Relaxed structures from a DFT study of Cl on O's site in amorphous InGaZnO4 of low density (4.75 g/cm³)

They can include metastable forms and reference structures, such as a clean host or a free molecule. Learned potentials proposed many of the starting structures, and made any amorphous part.

A periodic cell (ClGa24In24O95Zn24, charge +1), relaxed in r2SCAN:
168
Lattice="13.7735 0 0 0 13.7735 0 0 0 13.7735" pbc="T T T"
O 8.671 8.466 0.033
O 0.899 12.283 0.048
O 3.459 9.822 0.065
Ga 13.164 1.534 0.175
O 11.955 0.153 0.267
O 2.566 7.046 0.35
O 5.738 7.738 0.444
O 8.66 2.176 0.48
O 9.851 5.383 0.597
Ga 1.843 10.776 0.556
O 5.34 2.786 0.699
Ga 2.621 5.2 0.653
In 10.658 8.881 0.658
Zn 12.602 12.128 0.685
Ga 7.536 7.118 0.798
O 3.041 0.227 1.026
Zn 4.767 1.007 1.043
O 6.845 10.842 1.067
Zn 7.018 12.691 1.187
O 12.364 4.824 1.312
O 7.232 5.31 1.463
In 4.056 7.656 1.678
O 13.37 2.073 1.911
O 4.052 5.356 1.909
O 8.77 13.322 1.933
Zn 5.596 4.179 2.016
O 1.528 4.571 2.089
Ga 10.914 5.714 2.073
Ga 13.615 3.886 2.291
O 11.126 7.503 2.267
Zn 7.859 9.884 2.336
O 9.95 10.009 2.302
O 2.174 11.298 2.283
O 6.157 0.375 2.384
In 8.081 1.454 2.398
O 12.02 12.492 2.543
O 7.754 7.929 2.586
O 4.79 9.458 2.776
In 10.092 11.996 2.943
In 2.305 13.513 2.862
Zn 12.713 0.448 2.955
O 7.095 3.138 3.136
Zn 8.109 4.854 3.179
Ga 3.609 10.774 3.248
O 10.028 4.855 3.479
O 3.181 7.413 3.535
Zn 10.124 8.433 3.511
O 3.668 1.331 3.74
In 2.623 5.434 3.658
O 4.001 12.509 3.839
O 0.597 13.759 3.849
Ga 5.135 0.216 3.905
O 13.052 4.198 3.999
O 8.192 10.917 4.027
O 9.382 2.019 4.29
Ga 7.546 7.502 4.383
In 11.19 3.469 4.514
O 6.941 5.815 4.484
O 3.994 4.136 4.598
O 12.056 1.348 4.695
In 4.444 8.581 4.712
Zn 7.904 12.623 4.84
O 9.826 12.909 4.883
Zn 7.715 2.661 4.976
O 3.257 10.243 5.031
O 6.456 0.048 5.148
Ga 3.254 2.523 5.109
O 9.152 8.152 5.055
Ga 10.417 0.761 5.31
O 1.446 2.611 5.444
O 1.476 5.771 5.378
O 6.523 8.686 5.534
In 0.337 0.83 5.71
In 5.458 5.01 5.79
Zn 3.09 11.944 5.827
In 8.348 9.917 5.89
In 0.222 4.258 5.97
O 4.465 7.054 6.089
O 6.632 3.357 6.201
O 11.941 3.834 6.438
O 1.864 13.341 6.428
O 4.036 1.778 6.589
Zn 2.701 6.475 6.619
O 7.497 11.77 6.731
Ga 6.142 13.078 6.911
O 10.264 1.484 7.023
O 4.354 12.786 7.071
Zn 5.716 2.231 7.41
Ga 3.147 0.407 7.457
In 5.905 7.783 7.455
O 13.344 1.513 7.561
O 3.603 4.883 7.624
Ga 11.75 2.458 7.658
O 6.128 5.607 7.678
O 9.406 9.906 7.671
O 6.875 0.733 7.773
Zn 8.706 0.996 8.023
O 0.701 4.243 8.138
O 7.741 7.565 8.343
O 2.179 7.149 8.372
In 8.509 11.454 8.684
Zn 0.948 2.209 8.807
Ga 2.151 5.222 8.855
Ga 7.454 5.848 8.95
O 4.976 8.939 8.881
O 2.534 1.118 9.019
Ga 4.88 4.727 9.059
Zn 9.111 8.614 9.103
O 9.398 13.197 9.088
O 5.687 3.063 9.15
O 12.638 6.809 9.182
O 11.522 3.189 9.35
Cl 6.088 12.168 9.29
O 8.917 5.054 9.532
Zn 3.428 8.139 9.622
In 0.563 7.878 9.715
In 13.113 4.799 9.796
O 8.428 1.883 9.9
O 3.335 4.48 10.13
Zn 9.72 3.421 10.153
O 6.013 5.791 10.178
In 6.029 9.978 10.346
O 8.167 10.051 10.269
Ga 6.604 2.1 10.374
O 1.187 5.88 10.485
Ga 9.341 0.339 10.636
Zn 3.568 1.085 10.617
O 0.277 2.877 10.555
O 2.024 9.064 10.579
O 5.536 0.657 10.847
O 9.577 7.674 10.782
O 12.963 9.049 10.909
Zn 12.366 2.088 10.96
In 11.63 7.408 10.997
O 10.974 0.878 11.199
Zn 8.971 5.839 11.329
O 11.975 5.397 11.428
O 3.665 7.141 11.402
Ga 2.782 5.446 11.604
O 6.351 8.631 11.869
Zn 8.363 8.768 11.926
O 3.258 13.274 11.925
O 9.582 4.023 12.037
O 5.449 11.22 11.974
Ga 5.098 13.017 12.045
O 3.467 2.33 12.077
Zn 1.586 2.851 12.058
O 6.642 2.937 12.093
In 5.639 6.611 12.096
O 8.65 0.128 12.311
In 2.414 8.461 12.551
O 7.592 6.1 12.737
Ga 12.957 9.409 12.718
Ga 4.862 3.262 12.754
O 4.388 5.034 12.799
O 1.76 4.59 12.925
O 0.881 1.263 12.955
Zn 7.23 1.257 13.014
O 11.991 2.611 12.977
O 11.855 7.893 13.065
In 10.313 1.088 13.239
In 11.41 4.603 13.182
Ga 2.056 13.644 13.26
O 0.83 9.436 13.531
In 8.179 4.206 13.625
In 5.595 9.851 13.578
O 5.954 13.676 13.566
O 11.879 10.537 13.688

A periodic cell (ClGa24In24O95Zn24, charge +1), relaxed in HSE06:
168
Lattice="13.7735 0 0 0 13.7735 0 0 0 13.7735" pbc="T T T"
O 8.688 8.461 0.028
O 3.454 9.86 0.031
O 0.896 12.284 0.038
Ga 13.15 1.538 0.182
O 11.94 0.163 0.254
O 2.569 7.074 0.363
O 5.732 7.756 0.446
O 8.664 2.18 0.469
Ga 1.833 10.78 0.548
O 9.874 5.356 0.6
O 5.323 2.784 0.675
Ga 2.568 5.236 0.683
In 10.663 8.888 0.66
Zn 12.58 12.136 0.677
Ga 7.526 7.138 0.785
O 3.021 0.234 1.046
Zn 4.758 1.006 1.04
O 6.824 10.833 1.073
Zn 7.001 12.685 1.194
O 12.378 4.835 1.308
O 7.242 5.319 1.433
In 4.069 7.634 1.687
O 13.353 2.081 1.913
Zn 5.6 4.198 1.948
O 4.031 5.349 1.896
O 8.745 13.32 1.972
O 1.504 4.599 2.114
Ga 10.931 5.72 2.071
Ga 13.601 3.887 2.305
O 11.127 7.509 2.259
Zn 7.87 9.889 2.336
O 9.965 10.025 2.3
O 2.143 11.292 2.28
O 6.139 0.38 2.39
In 8.07 1.452 2.379
O 12.001 12.513 2.538
O 7.74 7.933 2.578
O 4.739 9.451 2.784
In 2.3 13.51 2.875
Zn 12.719 0.453 2.988
In 10.091 12.006 2.959
O 7.135 3.141 3.106
Zn 8.127 4.869 3.147
Ga 3.557 10.76 3.26
O 10.048 4.864 3.475
O 3.213 7.38 3.543
Zn 10.165 8.464 3.521
In 2.615 5.428 3.678
O 3.662 1.315 3.773
O 3.965 12.492 3.84
Ga 5.117 0.185 3.906
O 0.608 13.772 3.869
O 13.047 4.188 4.013
O 8.225 10.898 4.044
O 9.413 2.048 4.308
Ga 7.555 7.505 4.372
In 11.191 3.481 4.53
O 6.955 5.816 4.468
O 3.968 4.14 4.63
O 12.066 1.348 4.722
In 4.438 8.582 4.714
Zn 7.914 12.598 4.867
O 9.826 12.931 4.883
Zn 7.739 2.708 4.954
O 9.159 8.148 5.041
O 3.234 10.222 5.043
Ga 3.252 2.513 5.135
O 6.417 13.736 5.146
Ga 10.424 0.775 5.324
O 1.466 5.768 5.388
O 1.442 2.607 5.473
O 6.526 8.675 5.527
In 0.342 0.827 5.731
In 5.468 5.021 5.76
In 8.354 9.894 5.894
Zn 3.069 11.914 5.866
In 0.224 4.257 5.984
O 4.465 7.068 6.09
O 6.598 3.348 6.155
O 11.947 3.833 6.443
O 1.847 13.325 6.454
O 4.021 1.758 6.613
Zn 2.698 6.483 6.626
O 7.491 11.733 6.746
Ga 6.129 13.042 6.918
O 10.267 1.479 7.04
O 4.34 12.758 7.104
Zn 5.727 2.219 7.392
Ga 3.137 0.384 7.475
In 5.903 7.781 7.452
O 13.339 1.511 7.571
O 3.591 4.908 7.639
O 6.125 5.606 7.643
O 6.883 0.713 7.732
Ga 11.751 2.459 7.665
O 9.427 9.901 7.654
Zn 8.71 0.963 8.04
O 0.7 4.255 8.152
O 7.754 7.549 8.29
O 2.166 7.165 8.378
In 8.527 11.431 8.674
Zn 0.942 2.206 8.822
Ga 2.15 5.237 8.87
Ga 7.455 5.841 8.903
O 5 8.929 8.893
O 2.519 1.096 9.03
Ga 4.88 4.727 9.045
O 5.707 3.071 9.132
Zn 9.119 8.592 9.076
O 9.398 13.168 9.105
O 12.647 6.806 9.204
Cl 6.125 12.167 9.299
O 11.525 3.196 9.353
O 8.897 5.039 9.511
Zn 3.42 8.161 9.619
In 0.563 7.879 9.723
In 13.129 4.806 9.813
O 8.421 1.858 9.906
Zn 9.706 3.413 10.138
O 3.348 4.503 10.13
O 6.017 5.82 10.131
O 8.169 10.031 10.24
In 6.043 9.982 10.347
Ga 6.593 2.092 10.364
O 1.201 5.889 10.494
Ga 9.343 0.321 10.643
Zn 3.557 1.064 10.627
O 0.274 2.886 10.567
O 2.013 9.063 10.587
O 5.533 0.644 10.836
O 9.596 7.666 10.766
O 12.958 9.046 10.908
Zn 12.358 2.095 10.957
In 11.64 7.407 11.007
O 10.968 0.881 11.196
Zn 8.97 5.837 11.301
O 12.007 5.407 11.45
O 3.674 7.167 11.415
Ga 2.819 5.462 11.611
O 6.36 8.642 11.872
Zn 8.377 8.758 11.916
O 9.59 4.038 12.024
O 5.457 11.22 11.966
Ga 5.097 13.014 12.046
O 3.26 13.277 11.953
O 3.467 2.345 12.056
Zn 1.587 2.863 12.074
O 6.639 2.921 12.076
In 5.66 6.621 12.055
O 8.663 0.122 12.319
In 2.421 8.479 12.553
Ga 4.864 3.269 12.731
O 4.44 5.046 12.749
O 7.597 6.105 12.721
Ga 12.956 9.415 12.713
O 1.799 4.608 12.93
O 0.881 1.279 12.983
Zn 7.233 1.255 13.003
O 11.978 2.613 12.983
O 11.849 7.91 13.062
In 10.314 1.096 13.225
In 11.422 4.603 13.181
Ga 2.046 13.649 13.275
O 0.828 9.438 13.522
In 8.207 4.221 13.612
In 5.583 9.858 13.572
O 5.954 13.677 13.564
O 11.872 10.537 13.68

A periodic cell (ClGa24In24O95Zn24, charge -1), relaxed in r2SCAN:
168
Lattice="13.7735 0 0 0 13.7735 0 0 0 13.7735" pbc="T T T"
O 3.56 9.759 0.087
O 11.823 0.289 0.229
Ga 13.208 1.502 0.152
O 2.592 7.042 0.3
O 5.712 7.741 0.304
O 12.061 10.488 0.305
O 9.896 5.367 0.462
O 8.546 2.207 0.555
O 5.394 2.851 0.587
In 10.414 9.092 0.574
Ga 1.953 10.787 0.594
Ga 2.648 5.218 0.666
Ga 7.453 7.148 0.85
Zn 12.021 12.255 0.806
Zn 4.721 1.094 0.904
O 3.013 0.319 1.01
O 6.635 10.864 1.044
Zn 6.92 12.707 1.071
O 12.393 4.918 1.279
O 7.28 5.343 1.444
In 4.044 7.825 1.59
O 13.353 2.1 1.884
O 4.081 5.37 1.904
O 8.599 13.304 1.924
Zn 5.624 4.199 1.955
Ga 10.885 5.805 1.967
O 1.534 4.605 2.096
O 10.956 7.6 2.15
O 6.001 0.391 2.227
Ga 13.61 3.921 2.257
O 9.666 10.108 2.329
O 2.381 11.362 2.303
In 7.937 1.41 2.413
Zn 7.522 9.985 2.473
O 7.537 8 2.609
O 11.646 12.694 2.661
O 4.892 9.48 2.867
In 2.36 13.543 2.876
Zn 12.657 0.508 2.984
O 7.02 3.154 3.14
In 9.747 12.056 3.143
Zn 8.133 4.78 3.178
Ga 3.794 10.871 3.334
O 10.048 4.899 3.378
O 3.151 7.478 3.438
Zn 9.984 8.505 3.421
In 2.683 5.474 3.642
O 3.647 1.385 3.706
O 0.587 0.006 3.796
Ga 5.194 0.358 3.879
O 13.029 4.169 3.97
O 4.119 12.595 4.001
O 7.919 11.076 4.15
O 9.432 2.066 4.249
Ga 7.491 7.469 4.38
In 11.141 3.482 4.468
O 7.003 5.75 4.496
O 3.987 4.126 4.628
In 4.398 8.534 4.732
O 6.739 0.555 4.836
O 12.054 1.321 4.763
Zn 7.596 2.396 4.946
O 9.091 8.168 5.001
Ga 3.222 2.518 5.119
O 3.36 10.285 5.086
O 9.627 12.946 5.116
Ga 10.371 0.785 5.319
O 1.48 5.77 5.341
Zn 7.641 12.731 5.328
O 1.425 2.612 5.49
O 6.479 8.619 5.554
In 0.327 0.813 5.701
In 5.563 4.858 5.75
In 0.189 4.279 5.933
In 8.251 9.898 5.878
O 4.47 6.928 6.018
Zn 3.271 11.966 5.952
O 6.742 3.249 6.304
O 11.897 3.872 6.395
O 1.906 13.351 6.389
O 4.054 1.686 6.523
Zn 2.722 6.382 6.635
O 7.357 11.613 6.943
O 10.199 1.535 7.03
Zn 5.788 1.942 7.317
In 5.897 7.66 7.44
O 4.298 12.727 7.446
Ga 3.124 0.416 7.497
O 13.304 1.555 7.543
O 9.561 9.811 7.506
Ga 11.701 2.505 7.632
O 3.487 4.806 7.645
O 6.07 5.482 7.661
O 6.823 0.398 7.864
Zn 8.645 0.919 7.979
O 0.598 4.346 8.124
O 7.795 7.352 8.21
Ga 5.99 12.509 8.192
O 2.171 7.144 8.38
In 8.8 11.396 8.562
O 4.974 8.923 8.747
Zn 0.902 2.321 8.751
Ga 2.082 5.246 8.894
Ga 7.408 5.699 8.94
Zn 9.065 8.536 8.936
O 2.463 1.215 8.986
O 5.603 2.924 9.044
Ga 4.802 4.596 9.013
O 9.493 13.186 9.051
O 11.514 3.262 9.324
O 12.627 6.954 9.252
Zn 3.473 8.163 9.585
O 8.861 5.004 9.704
O 8.432 1.843 9.8
In 13.015 4.9 9.8
In 0.598 7.932 9.783
O 8.089 10.029 9.916
In 6 10.353 9.971
O 3.266 4.458 10.141
O 5.932 5.719 10.111
Ga 6.589 1.977 10.244
Zn 9.724 3.379 10.245
O 5.525 0.455 10.5
Zn 3.559 1.118 10.537
O 0.306 2.983 10.523
O 1.137 5.917 10.536
O 2.094 9.137 10.546
Ga 9.412 0.338 10.599
O 9.579 7.835 10.715
Zn 12.451 2.098 10.883
O 11.053 0.914 11.106
In 11.616 7.582 11.067
O 13.098 9.082 11.115
O 11.666 5.48 11.334
Zn 8.933 6.104 11.282
O 3.656 7.163 11.353
Ga 2.81 5.464 11.621
O 6.339 8.753 11.598
Zn 8.349 9.068 11.822
O 5.456 11.292 11.788
O 3.268 13.328 11.83
O 6.595 2.84 11.918
Ga 5.095 13.062 11.911
O 3.514 2.328 12.023
Zn 1.613 2.845 12.034
In 5.678 6.699 11.98
O 9.718 3.454 12.217
O 8.699 0.287 12.259
In 2.441 8.495 12.518
Ga 4.904 3.319 12.639
O 7.574 5.941 12.595
Cl 9.458 10.963 12.555
O 4.443 5.084 12.722
O 0.911 1.235 12.907
O 12.245 2.692 12.884
O 1.813 4.569 12.938
Zn 7.252 1.313 13.007
Ga 13.014 9.403 12.955
In 10.299 1.449 13.086
In 11.485 4.593 13.137
O 11.756 7.996 13.133
Ga 2.112 13.632 13.216
In 5.676 9.863 13.327
O 5.925 13.739 13.418
In 8.226 4.203 13.592
O 8.552 8.316 13.725
O 0.932 9.385 13.663
O 1.082 12.227 13.726

A periodic cell (ClGa24In24O95Zn24, charge -1), relaxed in HSE06:
168
Lattice="13.7735 0 0 0 13.7735 0 0 0 13.7735" pbc="T T T"
O 3.551 9.765 0.078
O 11.805 0.302 0.208
Ga 13.19 1.509 0.163
O 2.583 7.058 0.315
O 5.704 7.747 0.321
O 12.046 10.494 0.279
O 8.54 2.228 0.531
O 9.924 5.351 0.482
O 5.385 2.839 0.56
In 10.428 9.081 0.58
Ga 1.937 10.784 0.59
Ga 2.592 5.242 0.701
Zn 12.011 12.264 0.789
Zn 4.711 1.08 0.878
Ga 7.435 7.182 0.89
O 2.996 0.317 1.021
O 6.642 10.845 1.032
Zn 6.914 12.693 1.057
O 12.404 4.926 1.288
O 7.285 5.361 1.428
In 4.035 7.829 1.593
O 13.339 2.102 1.892
Zn 5.623 4.216 1.885
O 4.051 5.348 1.897
O 8.578 13.311 1.946
Ga 10.904 5.812 1.982
O 1.503 4.623 2.126
O 5.979 0.38 2.213
O 10.974 7.606 2.16
Ga 13.589 3.915 2.283
O 9.699 10.124 2.333
O 2.345 11.364 2.299
In 7.893 1.411 2.357
Zn 7.572 10.001 2.459
O 7.522 8.021 2.628
O 11.648 12.703 2.645
O 4.833 9.485 2.868
In 2.361 13.549 2.883
Zn 12.67 0.502 3.022
O 7.052 3.149 3.11
In 9.761 12.079 3.144
Zn 8.139 4.789 3.168
Ga 3.738 10.867 3.344
O 10.056 4.923 3.392
O 3.177 7.45 3.442
Zn 10.045 8.541 3.446
O 3.647 1.379 3.728
In 2.678 5.468 3.658
O 0.61 0.011 3.818
Ga 5.183 0.34 3.87
O 13.011 4.158 3.993
O 4.093 12.588 3.993
O 7.954 11.076 4.153
O 9.475 2.105 4.307
Ga 7.506 7.484 4.391
In 11.124 3.516 4.506
O 7.012 5.767 4.486
O 3.97 4.133 4.657
In 4.393 8.541 4.729
O 6.73 0.54 4.814
O 12.084 1.298 4.802
Zn 7.601 2.376 4.918
O 9.103 8.188 4.995
Ga 3.218 2.514 5.137
O 3.332 10.272 5.094
O 9.641 12.972 5.1
Ga 10.396 0.799 5.345
O 1.473 5.763 5.348
Zn 7.662 12.732 5.32
O 1.419 2.608 5.503
O 6.484 8.625 5.556
In 0.329 0.81 5.722
In 5.578 4.867 5.72
In 0.192 4.275 5.947
In 8.253 9.903 5.877
O 4.464 6.96 6.025
Zn 3.234 11.94 5.984
O 6.718 3.242 6.253
O 11.905 3.871 6.414
O 1.881 13.332 6.422
O 4.03 1.677 6.544
Zn 2.716 6.397 6.641
O 7.374 11.616 6.942
O 10.22 1.513 7.066
Zn 5.784 1.948 7.296
In 5.892 7.664 7.439
Ga 3.113 0.398 7.51
O 9.565 9.813 7.493
O 4.289 12.715 7.454
O 13.31 1.555 7.559
O 6.064 5.486 7.623
Ga 11.712 2.502 7.65
O 3.476 4.836 7.662
O 6.82 0.4 7.86
Zn 8.656 0.891 8.006
O 0.603 4.356 8.137
O 7.797 7.341 8.168
Ga 5.99 12.512 8.191
O 2.156 7.162 8.387
In 8.797 11.372 8.561
Zn 0.904 2.321 8.769
O 4.991 8.909 8.768
Ga 2.081 5.265 8.91
Ga 7.408 5.689 8.889
Zn 9.068 8.516 8.914
O 2.453 1.193 8.996
O 5.618 2.939 9.022
Ga 4.802 4.605 9.002
O 9.479 13.149 9.079
O 11.525 3.272 9.333
O 12.633 6.95 9.264
O 8.853 4.976 9.644
Zn 3.462 8.174 9.591
O 8.425 1.811 9.814
In 13.03 4.907 9.809
In 0.593 7.932 9.788
O 8.086 10.003 9.896
In 6.013 10.354 9.967
O 3.279 4.481 10.142
O 5.939 5.751 10.062
Ga 6.57 1.954 10.214
Zn 9.713 3.359 10.229
O 5.51 0.433 10.484
Zn 3.543 1.093 10.55
O 0.308 2.996 10.536
O 1.149 5.929 10.543
Ga 9.416 0.314 10.613
O 2.078 9.127 10.563
O 9.592 7.809 10.696
Zn 12.447 2.115 10.891
O 11.045 0.929 11.099
In 11.619 7.581 11.068
O 13.082 9.085 11.103
Zn 8.944 6.064 11.225
O 11.708 5.489 11.356
O 3.671 7.181 11.376
Ga 2.851 5.475 11.631
O 6.353 8.747 11.623
Zn 8.361 9.028 11.825
O 5.444 11.275 11.78
O 6.572 2.806 11.88
Ga 5.093 13.046 11.902
O 3.269 13.325 11.856
O 3.505 2.335 12.01
In 5.708 6.693 11.953
Zn 1.61 2.856 12.053
O 9.726 3.475 12.207
O 8.72 0.28 12.276
O 7.591 5.909 12.54
In 2.441 8.499 12.524
Cl 9.451 10.932 12.54
Ga 4.906 3.314 12.612
O 4.497 5.085 12.675
O 0.904 1.247 12.936
O 12.234 2.703 12.897
O 1.851 4.586 12.944
Ga 13.008 9.411 12.94
Zn 7.255 1.316 12.974
In 10.298 1.469 13.069
In 11.501 4.605 13.146
O 11.757 8.005 13.125
Ga 2.096 13.634 13.226
In 5.662 9.857 13.326
O 5.932 13.73 13.4
In 8.261 4.233 13.592
O 8.572 8.289 13.748
O 0.924 9.384 13.65
O 1.081 12.218 13.704
